Relaxed structures: P63/mmc Mg(0001) on P63/mmc MoS2(0001)

1 cell of Mg(0001) on 1 of MoS2(0001), with [2-1-10] along [11-20]; the film is strained by +1.1% and +1.1% in the plane and −0.4% along its normal. The learned potential PET-MAD placed the film on the substrate, for up to three pairs of terminations. DFT then relaxed up to 6 Å on each side of the interface, with the rest of the substrate held and the rest of the film rigid, and the same atoms of each slab alone.

The slab of P63/mmc MoS2(0001) alone (4 Mo and 8 S atoms), relaxed in r2SCAN+rVV10:
12
Lattice="3.1748 0 0 -1.5874 2.7494 0 0 0 35.84" pbc="T T F"
S 1.586 0.918 7.104
Mo -0.002 1.833 8.66
S 1.585 0.918 10.215
S 0 1.833 13.265
Mo 1.587 0.916 14.821
S 0 1.833 16.376
S 1.587 0.916 19.466
Mo 0 1.833 21.022
S 1.587 0.916 22.578
S 0.003 1.833 25.626
Mo 1.589 0.915 27.18
S 0.003 1.832 28.736

The strained slab of P63/mmc Mg(0001) alone (5 Mg atoms), relaxed in r2SCAN+rVV10:
5
Lattice="3.1748 0 0 -1.5874 2.7494 0 0 0 24" pbc="T T F"
Mg 0.062 1.856 6.815
Mg 0.069 0.026 9.415
Mg 0.065 1.855 11.996
Mg 0.067 0.021 14.582
Mg 0.066 1.855 17.185
